Relaxed point defects in Ca3SbBO3 (P63/mmc)

Each is one defect in a periodic cell, named by the atoms that it adds and removes. Nearby atoms may have rearranged, and its site needn't be the most stable one. Unless it was free, the lattice is the bulk crystal's, which may come from another functional.

One interstitial Ca atom (B8Ca25O24Sb8, charge +2), loosely relaxed in r2SCAN:
65
Lattice="10.2646 0 0 5.1323 8.8894 0 0 0 12.7817" pbc="T T T"
Sb 5.123 0.083 0.013
Sb 2.642 4.388 0.003
Sb 7.619 4.391 0.001
Ca 5.131 2.957 1.122
Ca 2.354 1.35 1.502
Ca 7.887 1.35 1.501
Ca 10.253 5.911 1.45
Ca 5.12 6.153 1.503
O 3.94 2.266 3.235
O 6.299 2.271 3.237
B 10.252 2.949 3.236
O 5.116 4.312 3.238
O 10.251 4.323 3.176
Ca 7.741 4.46 3.234
Ca 12.766 4.459 3.244
O 8.879 6.706 3.177
O 11.627 6.702 3.178
B 7.688 7.391 3.236
B 12.815 7.392 3.237
Ca 10.251 8.817 3.242
O 9.065 2.257 3.257
O 11.439 2.257 3.257
O 6.497 6.707 3.258
O 14.009 6.713 3.257
O 7.681 8.765 3.256
O 12.816 8.766 3.255
Ca 15.387 8.874 3.339
B 5.117 2.95 3.451
Ca 2.548 1.462 5.014
Ca 7.696 1.463 5.016
Ca 5.123 5.925 5.017
Ca 10.254 5.912 4.972
Sb 7.711 4.446 6.355
Sb 12.806 4.445 6.356
Sb 10.257 8.855 6.355
Sb 15.389 8.879 6.413
Ca 5.129 2.955 7.671
Ca 10.259 2.946 7.806
Ca 7.688 7.403 7.805
Ca 12.831 7.405 7.806
O 3.739 2.152 9.406
O 6.518 2.155 9.408
O 5.129 4.559 9.409
B 2.552 1.467 9.51
B 7.704 1.467 9.51
Ca 7.718 4.449 9.497
Ca 12.8 4.448 9.501
B 5.127 5.93 9.51
Ca 10.258 8.853 9.5
O 2.561 0.095 9.567
O 7.693 0.095 9.567
O 1.368 2.161 9.565
O 8.889 2.159 9.566
O 10.26 4.542 9.587
B 10.26 5.917 9.583
O 3.934 6.608 9.566
O 6.319 6.61 9.566
O 9.07 6.605 9.585
O 11.451 6.604 9.585
Ca 5.126 8.88 9.555
Ca 5.125 2.952 10.959
Ca 10.26 2.935 11.287
Ca 7.679 7.409 11.287
Ca 12.838 7.409 11.287
Sb 5.129 8.875 12.78

One interstitial Ca atom (B8Ca25O24Sb8, charge +1, atomic moments summing to 0.4 μB), loosely relaxed in r2SCAN:
65
Lattice="10.2646 0 0 5.1323 8.8894 0 0 0 12.7817" pbc="T T T"
Sb 15.386 8.878 0
Ca 5.128 2.954 1.265
Ca 10.253 5.913 1.443
Ca 2.369 1.361 1.521
Ca 7.874 1.358 1.523
Ca 5.119 6.133 1.525
O 3.933 2.263 3.182
O 6.318 2.266 3.174
B 10.253 2.95 3.241
O 5.121 4.328 3.176
O 10.252 4.324 3.16
Ca 7.72 4.449 3.224
Ca 12.791 4.446 3.22
O 8.879 6.707 3.162
O 11.625 6.703 3.164
B 7.689 7.393 3.241
B 12.813 7.391 3.242
Ca 10.252 8.843 3.219
O 9.068 2.259 3.271
O 11.441 2.262 3.268
O 6.499 6.709 3.272
O 14.005 6.711 3.271
O 7.684 8.766 3.266
O 12.815 8.764 3.268
Ca 15.385 8.876 3.393
B 5.126 2.952 3.632
Ca 2.624 1.507 4.996
Ca 7.617 1.508 4.996
Ca 5.121 5.832 4.996
Ca 10.255 5.911 4.955
Sb 7.749 4.468 6.353
Sb 12.762 4.467 6.363
Sb 10.255 8.811 6.365
Sb 15.388 8.879 6.44
Ca 5.126 2.954 7.614
Ca 10.261 2.95 7.795
Ca 7.689 7.402 7.795
Ca 12.827 7.399 7.792
O 3.744 2.154 9.402
O 6.516 2.156 9.399
O 5.129 4.556 9.4
B 2.556 1.469 9.507
B 7.702 1.469 9.504
Ca 7.715 4.447 9.486
Ca 12.804 4.447 9.48
B 5.128 5.926 9.503
Ca 10.258 8.855 9.484
O 2.562 0.097 9.566
O 7.693 0.096 9.563
O 1.371 2.162 9.565
O 8.888 2.159 9.563
O 10.26 4.542 9.591
B 10.26 5.917 9.585
O 3.935 6.606 9.561
O 6.319 6.608 9.562
O 9.069 6.604 9.594
O 11.45 6.605 9.587
Ca 5.126 8.879 9.564
Ca 5.13 2.955 10.976
Ca 10.259 2.936 11.288
Ca 7.677 7.407 11.288
Ca 12.842 7.408 11.286
Sb 5.117 0.069 12.763
Sb 2.621 4.389 12.763
Sb 7.622 4.397 12.77

One interstitial B atom (B9Ca24O24Sb8, charge +3), loosely relaxed in r2SCAN:
65
Lattice="10.2646 0 0 5.1323 8.8894 0 0 0 12.7817" pbc="T T T"
Sb 5.325 0.402 0.036
B 6.393 2.225 0.031
Sb 7.473 4.04 0.012
Sb 5.204 8.824 0.06
Ca 2.51 1.541 1.549
Ca 5.046 5.913 1.548
Ca 10.384 5.832 1.604
Ca 8.025 1.258 1.789
O 8.905 6.714 3.071
O 4.003 2.213 3.224
B 5.194 2.904 3.242
O 5.181 4.282 3.217
O 10.207 4.31 3.243
O 6.53 6.678 3.223
B 7.712 7.385 3.173
O 7.703 8.762 3.22
Ca 5.148 0.021 3.337
O 6.391 2.222 3.288
O 11.528 2.322 3.296
B 10.306 2.943 3.334
Ca 2.64 4.387 3.291
Ca 7.669 4.383 3.326
O 14.026 6.631 3.3
O 11.642 6.682 3.257
B 12.848 7.332 3.341
O 9.162 2.197 3.421
O 12.863 8.698 3.422
Ca 5.255 8.788 3.382
Ca 2.584 1.468 5.036
Ca 5.145 5.878 5.038
Ca 10.244 5.91 4.999
Ca 7.723 1.439 5.122
Sb 7.697 4.458 6.41
Sb 12.77 4.46 6.37
Sb 5.151 8.855 6.444
Sb 10.228 8.856 6.392
Ca 5.067 2.98 7.7
Ca 10.203 2.961 7.787
Ca 7.679 7.405 7.829
Ca 12.779 7.435 7.788
O 3.638 2.205 9.403
O 5.046 4.615 9.397
Ca 5.117 0.046 9.509
Ca 10.156 0.043 9.529
B 2.48 1.482 9.492
O 1.27 2.125 9.529
O 6.404 2.212 9.537
Ca 7.643 4.404 9.486
Ca 12.665 4.525 9.454
B 5.074 5.98 9.484
O 3.904 6.692 9.527
O 2.554 0.114 9.588
O 7.602 0.145 9.601
B 7.596 1.523 9.578
O 8.791 2.207 9.595
O 10.207 4.56 9.613
O 6.287 6.618 9.575
O 11.4 6.634 9.61
B 10.212 5.938 9.662
O 9.026 6.621 9.769
Ca 4.766 3.165 11.03
Ca 7.538 7.48 11.23
Ca 10.277 2.893 11.273
Ca 12.876 7.408 11.274
Sb 12.714 4.502 12.771

One interstitial B atom (B9Ca24O24Sb8, charge +2, atomic moments summing to 0.5 μB), loosely relaxed in r2SCAN:
65
Lattice="10.2646 0 0 5.1323 8.8894 0 0 0 12.7817" pbc="T T T"
Sb 5.275 0.333 0.032
B 6.396 2.215 0.02
Sb 7.512 4.099 0.014
Sb 5.193 8.825 0.059
Ca 2.525 1.527 1.524
Ca 5.071 5.898 1.522
Ca 10.359 5.84 1.583
Ca 7.985 1.281 1.741
O 8.909 6.716 3.096
O 3.998 2.213 3.221
B 5.189 2.904 3.244
O 5.176 4.282 3.216
O 6.531 6.673 3.219
B 7.711 7.383 3.179
O 7.695 8.76 3.217
Ca 5.164 0.011 3.3
O 6.385 2.224 3.301
O 11.526 2.315 3.282
B 10.305 2.939 3.327
O 10.217 4.308 3.257
Ca 2.623 4.396 3.283
Ca 7.685 4.366 3.293
O 14.036 6.638 3.285
O 11.654 6.663 3.261
B 12.852 7.331 3.329
Ca 5.232 8.796 3.343
O 9.16 2.193 3.412
O 12.859 8.697 3.409
Ca 2.586 1.463 5.016
Ca 5.149 5.875 5.022
Ca 10.245 5.912 4.993
Ca 7.72 1.435 5.105
Sb 7.695 4.454 6.406
Sb 12.775 4.46 6.375
Sb 5.145 8.858 6.427
Sb 10.228 8.858 6.406
Ca 5.07 2.987 7.715
Ca 10.201 2.966 7.812
Ca 7.68 7.404 7.834
Ca 12.778 7.438 7.808
O 3.64 2.212 9.41
O 5.046 4.617 9.411
Ca 10.173 0.036 9.546
Ca 5.103 0.063 9.533
B 2.482 1.488 9.5
O 1.272 2.133 9.549
O 6.41 2.211 9.518
Ca 7.627 4.415 9.519
Ca 12.689 4.518 9.481
B 5.072 5.982 9.5
O 2.545 0.118 9.574
O 7.606 0.145 9.603
B 7.601 1.522 9.574
O 8.796 2.207 9.598
O 10.214 4.563 9.618
O 6.279 6.633 9.573
O 11.402 6.635 9.615
O 3.897 6.691 9.551
B 10.214 5.94 9.654
O 9.025 6.622 9.736
Ca 4.805 3.142 11.08
Ca 10.258 2.905 11.303
Ca 12.851 7.424 11.307
Ca 7.563 7.476 11.251
Sb 12.722 4.498 12.774

O in place of one Sb atom (B8Ca24O25Sb7, charge +1), relaxed in r2SCAN:
64
Lattice="10.2646 0 0 5.1323 8.8894 0 0 0 12.7817" pbc="T T T"
Sb 12.821 4.443 0.064
Ca 7.868 1.382 1.184
Ca 10.279 5.922 1.443
Ca 2.765 1.596 1.527
Ca 5.124 5.691 1.52
O 9.173 2.185 3.021
O 12.948 8.738 3.03
O 6.419 2.223 3.126
B 10.323 2.933 3.135
O 6.493 6.731 3.074
B 7.699 7.4 3.107
B 12.881 7.367 3.136
O 7.663 8.78 3.079
O 11.536 2.283 3.174
B 5.23 2.898 3.233
O 10.266 4.307 3.2
Ca 7.764 4.359 3.169
O 14.055 6.648 3.168
O 8.888 6.721 3.164
O 11.666 6.724 3.205
Ca 10.374 8.87 3.177
O 4.041 2.209 3.278
O 5.214 4.272 3.27
Ca 12.796 4.464 3.284
Ca 5.182 8.852 3.263
Ca 7.754 1.446 4.881
Ca 2.621 1.448 4.973
Ca 5.181 5.887 4.964
Ca 10.236 5.939 4.966
Sb 5.157 0.003 6.364
Sb 7.711 4.421 6.366
Sb 12.816 4.458 6.428
Sb 5.157 8.881 6.406
Ca 5.063 3.006 7.834
Ca 10.292 2.962 7.865
Ca 7.668 7.437 7.858
Ca 12.854 7.398 7.868
Ca 5.146 0.015 9.527
O 7.635 0.152 9.512
B 7.645 1.525 9.52
O 8.833 2.213 9.513
Ca 7.704 4.439 9.531
O 9.118 6.615 9.519
O 3.698 2.195 9.598
O 6.457 2.214 9.553
O 10.284 4.543 9.645
O 5.063 4.601 9.6
B 10.308 5.917 9.604
O 2.567 0.097 9.686
B 2.533 1.474 9.675
O 1.313 2.109 9.746
Ca 12.771 4.479 9.696
B 5.133 5.97 9.671
O 6.356 6.603 9.675
O 11.495 6.609 9.655
O 3.986 6.73 9.743
Ca 10.167 0.073 9.802
Ca 5.108 2.983 11.304
Ca 7.865 7.315 11.26
Ca 10.087 2.797 11.408
Ca 12.9 7.656 11.409
O 9.327 0.56 12.114
Sb 5.084 0.012 12.78
Sb 7.661 4.488 12.765

O in place of one Ca atom (B8Ca23O25Sb8, charge -2), relaxed in r2SCAN:
64
Lattice="10.2646 0 0 5.1323 8.8894 0 0 0 12.7817" pbc="T T T"
Sb 5.09 0.025 0.036
Sb 2.551 4.392 0.038
O 13.975 8.11 0.563
Ca 7.976 1.207 1.531
Ca 10.246 5.925 1.512
Ca 4.925 6.32 1.533
Ca 2.519 1.413 1.655
Ca 7.574 4.428 3.129
O 6.478 6.748 3.142
O 9.052 2.448 3.15
B 10.299 3.007 3.218
O 5.122 4.357 3.249
O 10.398 4.382 3.227
O 8.8 6.525 3.208
B 7.701 7.356 3.205
Ca 5.187 0.096 3.277
O 3.938 2.289 3.313
O 6.322 2.283 3.253
O 11.482 2.319 3.28
B 5.134 2.981 3.272
Ca 2.588 4.383 3.274
O 13.804 6.583 3.324
O 11.469 6.832 3.252
B 12.717 7.41 3.307
O 7.922 8.708 3.275
O 12.752 8.775 3.334
Ca 2.422 1.35 4.941
Ca 7.898 1.474 4.891
Ca 10.205 5.91 4.948
Ca 5.123 6.125 4.88
Sb 7.679 4.463 6.407
Sb 5.157 0.01 6.464
Sb 10.269 0.012 6.486
Sb 12.834 4.461 6.463
Ca 5.117 2.97 7.833
Ca 10.29 2.987 7.842
Ca 7.716 7.435 7.84
Ca 12.851 7.434 7.894
Ca 0.024 0.027 9.557
Ca 5.16 0.035 9.637
O 2.577 0.123 9.633
B 2.577 1.499 9.628
B 7.714 1.513 9.62
O 1.386 2.189 9.634
O 3.768 2.185 9.623
O 6.509 2.178 9.615
O 8.888 2.227 9.579
Ca 7.676 4.44 9.569
Ca 2.6 4.47 9.637
O 5.128 4.563 9.619
O 10.298 4.59 9.566
B 5.157 5.939 9.623
B 10.305 5.963 9.589
O 6.364 6.597 9.581
O 11.495 6.644 9.649
O 9.116 6.65 9.566
O 7.742 0.14 9.669
O 3.983 6.652 9.671
Ca 10.248 3.076 11.326
Ca 7.78 7.344 11.322
Ca 5.135 2.974 11.408
Ca 12.868 7.445 11.467
Sb 0.278 0.175 12.642
Sb 7.687 4.444 12.748

O in place of one Ca atom (B8Ca23O25Sb8, charge -4), loosely relaxed in r2SCAN:
64
Lattice="10.2646 0 0 5.1323 8.8894 0 0 0 12.7817" pbc="T T T"
Sb 10.263 0.004 0.033
Ca 2.492 1.312 1.435
Ca 7.874 1.503 1.444
Ca 10.26 5.924 1.532
Ca 5.018 6.071 1.454
O 3.958 2.228 3.017
O 6.338 2.312 3.017
O 11.516 2.343 2.977
O 9.093 2.656 3.005
B 5.123 2.957 3.009
B 10.385 3.106 3.05
O 5.076 4.332 3.018
O 13.67 6.549 3.002
O 6.53 6.616 2.988
B 7.756 7.215 3.05
B 12.631 7.44 3.047
O 8.009 8.56 2.995
O 12.726 8.8 2.971
O 10.616 4.447 3.211
O 8.802 6.345 3.212
O 11.354 6.972 3.214
Ca 5.218 0.216 3.261
Ca 2.703 4.248 3.263
Ca 7.45 4.409 3.272
O 15.386 8.882 4.103
Ca 1.844 0.915 4.631
Ca 8.524 1.133 4.629
Ca 4.995 6.817 4.635
Ca 10.262 5.925 4.93
Sb 12.813 4.487 6.448
Sb 10.238 8.863 6.436
Sb 7.732 4.442 6.458
Sb 10.262 0.006 6.93
Ca 5.137 2.974 7.729
Ca 10.277 2.938 7.886
Ca 7.668 7.424 7.884
Ca 12.852 7.438 7.889
Ca 5.131 0.03 9.587
B 2.587 1.5 9.642
B 7.69 1.499 9.641
O 3.778 2.185 9.571
O 6.502 2.19 9.571
Ca 2.592 4.449 9.579
Ca 7.687 4.437 9.574
O 5.136 4.545 9.572
O 10.267 4.563 9.638
B 5.137 5.92 9.638
B 10.27 5.936 9.636
O 9.083 6.627 9.635
O 11.461 6.618 9.639
O 2.6 0.127 9.689
O 7.67 0.126 9.676
O 1.407 2.202 9.674
O 8.873 2.197 9.689
O 3.941 6.594 9.688
O 6.335 6.591 9.668
Ca 0.004 0.007 9.812
Ca 5.135 2.967 11.333
Ca 10.274 2.992 11.388
Ca 7.721 7.404 11.387
Ca 12.812 7.411 11.388
Sb 5.156 0.01 12.74
Sb 2.553 4.418 12.745
Sb 7.68 4.469 12.752

O in place of one Ca atom (B8Ca23O25Sb8, charge -3, atomic moments summing to 0.5 μB), loosely relaxed in r2SCAN:
64
Lattice="10.2646 0 0 5.1323 8.8894 0 0 0 12.7817" pbc="T T T"
Sb 5.082 0.044 0.02
Sb 2.568 4.379 0.027
O 13.714 7.978 0.714
Ca 8.035 1.124 1.527
Ca 10.265 5.937 1.487
Ca 4.85 6.418 1.532
Ca 2.493 1.383 1.601
Ca 7.528 4.419 3.099
O 9.046 2.48 3.166
B 10.305 3.011 3.208
O 10.444 4.383 3.209
O 8.776 6.476 3.184
O 6.457 6.748 3.161
O 11.436 6.874 3.219
B 7.693 7.331 3.195
Ca 5.203 0.125 3.251
O 3.931 2.273 3.312
O 6.315 2.287 3.31
O 11.472 2.294 3.265
B 5.122 2.974 3.312
O 5.104 4.348 3.308
Ca 2.611 4.351 3.253
B 12.7 7.416 3.318
O 7.937 8.681 3.257
O 13.766 6.563 3.382
O 12.759 8.778 3.4
Ca 2.41 1.323 4.91
Ca 7.908 1.496 4.903
Ca 10.207 5.915 4.908
Ca 5.111 6.126 4.89
Sb 7.692 4.472 6.407
Sb 5.154 0.011 6.451
Sb 10.267 0.013 6.483
Sb 12.83 4.458 6.459
Ca 5.132 2.979 7.845
Ca 10.303 2.992 7.844
Ca 7.726 7.441 7.844
Ca 12.858 7.433 7.903
Ca 0.035 0.031 9.575
O 2.611 0.139 9.562
O 7.734 0.147 9.637
B 2.603 1.513 9.589
B 7.725 1.519 9.604
O 1.417 2.209 9.563
O 3.794 2.2 9.625
O 6.527 2.197 9.603
O 8.906 2.223 9.573
Ca 7.711 4.46 9.608
O 5.154 4.571 9.608
O 10.3 4.588 9.583
B 5.167 5.947 9.607
B 10.306 5.962 9.605
O 3.982 6.641 9.641
O 6.367 6.617 9.576
O 9.115 6.648 9.582
Ca 5.171 0.03 9.658
Ca 2.603 4.486 9.656
O 11.493 6.645 9.653
Ca 10.298 3.016 11.342
Ca 7.752 7.414 11.342
Ca 5.15 2.982 11.417
Ca 12.897 7.466 11.515
Sb 0.307 0.183 12.611
Sb 7.711 4.45 12.726

O in place of one B atom (B7Ca24O25Sb8, charge -1), loosely relaxed in r2SCAN:
64
Lattice="10.2646 0 0 5.1323 8.8894 0 0 0 12.7817" pbc="T T T"
Ca 2.551 1.474 1.372
Ca 10.264 5.977 1.432
Ca 7.666 1.375 1.467
Ca 5.132 5.965 1.485
Ca 10.197 0.358 3.178
O 6.196 2.061 3.194
O 8.703 2.122 3.199
O 3.881 2.262 3.192
O 11.599 2.373 3.195
B 5.114 2.871 3.192
O 10.443 3.31 3.193
O 5.24 4.245 3.191
Ca 7.741 4.16 3.185
Ca 2.788 4.304 3.198
O 10.884 4.715 3.193
O 13.82 6.442 3.193
O 8.745 6.625 3.195
O 6.354 6.851 3.194
O 11.455 6.994 3.192
B 12.782 7.349 3.193
B 7.604 7.405 3.194
O 13.053 8.678 3.191
O 7.713 8.794 3.194
Ca 10.121 8.883 3.2
Ca 7.656 1.364 4.923
Ca 5.13 5.96 4.897
Ca 2.56 1.475 5.013
Ca 10.271 5.978 4.954
Sb 2.59 4.442 6.427
Sb 7.693 4.447 6.382
Sb 5.142 8.882 6.409
Sb 10.224 8.888 6.436
Ca 5.144 2.976 7.828
Ca 10.264 2.97 7.817
Ca 7.695 7.396 7.832
Ca 12.84 7.399 7.836
Ca 0.014 0.011 9.594
Ca 5.123 0.004 9.587
O 2.569 0.106 9.582
O 7.709 0.108 9.583
B 2.57 1.481 9.582
B 7.709 1.483 9.583
O 1.38 2.171 9.581
O 3.763 2.164 9.582
O 6.518 2.169 9.582
O 8.899 2.173 9.582
Ca 2.575 4.427 9.589
Ca 7.709 4.442 9.582
O 10.273 4.549 9.585
O 5.147 4.553 9.583
B 5.139 5.927 9.583
B 10.269 5.924 9.584
O 3.949 6.614 9.583
O 6.327 6.616 9.582
O 9.077 6.608 9.584
O 11.457 6.616 9.583
Ca 5.141 2.973 11.337
Ca 7.69 7.397 11.337
Ca 12.839 7.4 11.33
Ca 10.266 2.965 11.353
Sb 2.59 4.442 12.743
Sb 5.144 8.883 12.746
Sb 10.228 8.887 12.742
Sb 7.695 4.444 12.765

O in place of one B atom (B7Ca24O25Sb8, charge -2, atomic moments summing to 0.9 μB), loosely relaxed in r2SCAN:
64
Lattice="10.2646 0 0 5.1323 8.8894 0 0 0 12.7817" pbc="T T T"
Ca 7.742 1.407 1.47
Ca 2.526 1.457 1.456
Ca 10.26 5.918 1.477
Ca 5.052 5.952 1.503
Ca 10.357 0.506 3.188
O 4.014 2.146 3.19
O 6.332 2.088 3.195
O 1.468 2.209 3.195
O 8.867 2.264 3.194
B 5.191 2.824 3.193
Ca 2.756 4.104 3.201
O 5.202 4.202 3.193
O 9.735 4.22 3.161
Ca 7.586 4.303 3.184
O 10.995 4.742 3.199
O 13.776 6.38 3.195
O 8.814 6.644 3.196
O 6.428 6.666 3.194
O 11.498 7.143 3.209
B 7.628 7.332 3.194
B 12.841 7.398 3.197
O 7.679 8.7 3.193
O 13.244 8.71 3.184
Ca 10.081 8.868 3.198
Ca 7.738 1.4 4.913
Ca 2.53 1.458 4.929
Ca 5.049 5.949 4.884
Ca 10.261 5.923 4.91
Sb 7.653 4.433 6.427
Sb 5.137 8.849 6.429
Sb 10.258 8.877 6.429
Sb 2.58 4.426 6.452
Ca 5.131 2.956 7.821
Ca 10.256 2.953 7.816
Ca 7.698 7.385 7.822
Ca 12.832 7.387 7.829
O 2.567 0.09 9.583
O 7.7 0.091 9.585
B 2.561 1.465 9.584
B 7.696 1.466 9.584
O 6.504 2.15 9.583
O 1.368 2.15 9.583
O 3.751 2.153 9.584
O 8.885 2.157 9.583
Ca 2.574 4.418 9.595
Ca 7.683 4.429 9.585
O 5.133 4.54 9.582
O 10.26 4.535 9.583
B 5.134 5.914 9.582
B 10.266 5.91 9.583
O 3.947 6.607 9.583
O 6.325 6.6 9.58
O 9.078 6.602 9.582
O 11.458 6.594 9.583
Ca 5.136 8.874 9.583
Ca 10.258 8.881 9.586
Ca 5.127 2.958 11.346
Ca 7.698 7.385 11.344
Ca 12.834 7.386 11.338
Ca 10.258 2.957 11.353
Sb 2.58 4.424 12.715
Sb 7.646 4.44 12.724
Sb 5.14 8.853 12.73
Sb 10.262 8.876 12.746

Sb in place of one O atom (B8Ca24O23Sb9, charge -1), loosely relaxed in r2SCAN:
64
Lattice="10.2646 0 0 5.1323 8.8894 0 0 0 12.7817" pbc="T T T"
Sb 5.127 8.882 0.026
Ca 10.273 6.411 1.25
Ca 5.125 5.997 1.363
Ca 2.412 1.545 1.566
Ca 7.844 1.532 1.566
Sb 10.262 3.656 1.688
Ca 2.682 4.523 3.101
Ca 7.574 4.524 3.091
Ca 5.121 0.161 3.195
O 3.931 2.315 3.241
O 6.324 2.315 3.238
B 5.128 2.998 3.206
O 5.127 4.373 3.162
O 8.902 6.583 3.182
O 11.626 6.567 3.184
B 7.762 7.354 3.225
B 12.758 7.353 3.233
O 7.866 8.713 3.22
O 12.633 8.709 3.229
O 6.528 6.722 3.268
O 13.998 6.734 3.276
B 10.255 2.377 3.372
Ca 5.144 8.663 3.378
O 1.168 1.817 3.697
O 9.086 1.791 3.677
Ca 10.26 5.917 4.921
Ca 5.129 5.874 5.014
Ca 2.678 1.394 5.137
Ca 7.58 1.39 5.131
Sb 7.724 4.439 6.352
Sb 12.805 4.445 6.358
Sb 10.262 8.801 6.43
Sb 5.135 8.795 6.526
Ca 5.137 3 7.808
Ca 10.266 2.979 7.858
Ca 7.691 7.425 7.866
Ca 12.843 7.427 7.864
O 5.138 4.617 9.419
O 3.755 2.228 9.513
O 6.515 2.223 9.515
B 5.135 5.986 9.525
Ca 10.268 0.044 9.641
Ca 5.134 0.056 9.606
O 2.58 0.162 9.588
O 7.699 0.164 9.586
B 2.568 1.537 9.572
B 7.705 1.538 9.572
O 1.373 2.215 9.607
O 8.896 2.222 9.605
Ca 7.695 4.5 9.574
Ca 12.841 4.498 9.579
O 10.273 4.606 9.56
B 10.269 5.98 9.585
O 3.946 6.673 9.557
O 6.322 6.678 9.566
O 9.079 6.668 9.595
O 11.455 6.675 9.595
Ca 5.136 3.086 11.278
Ca 7.661 7.471 11.339
Ca 12.874 7.472 11.333
Ca 10.262 3.051 11.391
Sb 2.773 4.629 12.632
Sb 7.487 4.632 12.622
Sb 5.123 0.269 12.75

Sb in place of one Ca atom (B8Ca23O24Sb9, charge +1), loosely relaxed in r2SCAN:
64
Lattice="10.2646 0 0 5.1323 8.8894 0 0 0 12.7817" pbc="T T T"
Sb 2.604 4.465 0.036
Sb 7.661 4.466 0.023
Sb 5.134 8.843 0.03
Ca 2.576 1.474 1.381
Ca 7.681 1.471 1.38
Ca 5.128 5.919 1.441
Ca 10.263 5.932 1.381
Ca 10.261 0.035 3.125
Ca 7.73 4.418 3.126
Ca 12.793 4.419 3.12
Ca 10.26 8.882 3.116
O 3.935 2.279 3.151
O 6.315 2.268 3.151
O 9.067 2.268 3.18
O 11.451 2.267 3.182
B 5.128 2.958 3.175
B 10.259 2.955 3.18
O 5.135 4.333 3.239
O 10.259 4.332 3.182
O 6.503 6.721 3.241
O 8.881 6.71 3.159
O 11.642 6.708 3.153
O 14.02 6.721 3.239
B 7.696 7.404 3.18
B 12.826 7.402 3.175
O 7.697 8.777 3.157
O 12.822 8.775 3.151
Ca 7.635 1.443 4.873
Ca 2.619 1.452 4.876
Ca 5.124 5.916 4.863
Ca 10.267 5.979 4.876
Sb 10.247 0.145 6.368
Sb 7.803 4.354 6.371
Sb 12.744 4.386 6.391
Sb 10.263 8.886 6.358
Sb 10.262 2.961 7.327
Ca 5.131 2.92 7.902
Ca 7.761 7.436 7.91
Ca 12.792 7.43 7.904
O 5.125 4.557 9.514
B 5.143 5.932 9.516
O 3.965 6.641 9.512
O 6.345 6.602 9.507
Ca 5.144 0.005 9.628
O 2.581 0.102 9.594
O 7.686 0.107 9.595
Ca 10.267 0.159 9.625
O 3.773 2.161 9.601
O 6.505 2.173 9.596
Ca 7.843 4.37 9.629
Ca 12.69 4.359 9.628
O 9.092 6.636 9.597
O 11.469 6.623 9.6
B 2.583 1.475 9.694
B 7.691 1.48 9.68
B 10.276 5.944 9.7
O 8.869 2.153 9.828
O 1.412 2.151 9.857
O 10.268 4.594 9.87
Ca 5.134 3.021 11.328
Ca 7.664 7.382 11.325
Ca 12.882 7.381 11.325
Ca 10.266 2.966 11.472
Sb 10.266 8.887 12.77

Sb in place of one Ca atom (B8Ca23O24Sb9, charge -1), loosely relaxed in r2SCAN:
64
Lattice="10.2646 0 0 5.1323 8.8894 0 0 0 12.7817" pbc="T T T"
Sb 7.642 4.444 0.032
Sb 2.602 4.489 0.04
Sb 5.162 8.831 0.036
Ca 2.591 1.473 1.394
Ca 7.67 1.452 1.391
Ca 5.135 5.921 1.417
Ca 10.261 5.938 1.393
Ca 10.268 0.018 3.126
O 9.068 2.253 3.144
O 11.454 2.269 3.136
O 10.246 4.328 3.128
Ca 7.709 4.42 3.125
Ca 12.82 4.435 3.13
O 3.935 2.282 3.167
O 6.313 2.256 3.155
B 5.131 2.957 3.161
B 10.257 2.951 3.162
O 5.147 4.331 3.163
O 6.519 6.729 3.174
O 8.898 6.716 3.182
O 11.642 6.694 3.169
O 14.024 6.73 3.168
B 7.71 7.41 3.176
B 12.824 7.397 3.165
O 7.716 8.785 3.177
O 12.803 8.771 3.161
Ca 10.254 8.87 3.174
Ca 5.14 5.929 4.846
Ca 2.56 1.511 4.91
Ca 7.676 1.463 4.893
Ca 10.282 5.875 4.913
Sb 7.576 4.403 6.34
Sb 2.727 4.538 6.34
Sb 5.12 8.857 6.34
Sb 10.256 8.867 6.362
Sb 10.263 2.989 6.72
Ca 5.081 3.011 7.899
Ca 7.683 7.327 7.898
Ca 12.913 7.418 7.889
Ca 10.209 0.377 9.519
Ca 12.535 4.201 9.514
Ca 8.058 4.287 9.516
B 5.137 5.915 9.549
O 6.501 6.15 9.537
O 2.43 0.013 9.564
O 7.572 0.167 9.575
O 3.767 1.999 9.571
O 6.498 2.306 9.583
O 4.663 4.617 9.575
O 11.6 6.537 9.564
O 9.211 6.694 9.561
O 4.255 6.98 9.551
Ca 10.277 8.882 9.57
B 2.55 1.378 9.749
B 10.361 5.954 9.748
B 7.629 1.533 9.76
O 1.444 2.104 10.065
O 8.807 2.13 10.08
O 10.284 4.635 10.07
Ca 5.066 3.073 11.28
Ca 7.63 7.286 11.262
Ca 12.968 7.382 11.269
Ca 10.274 2.964 11.611
Sb 10.263 8.876 12.745
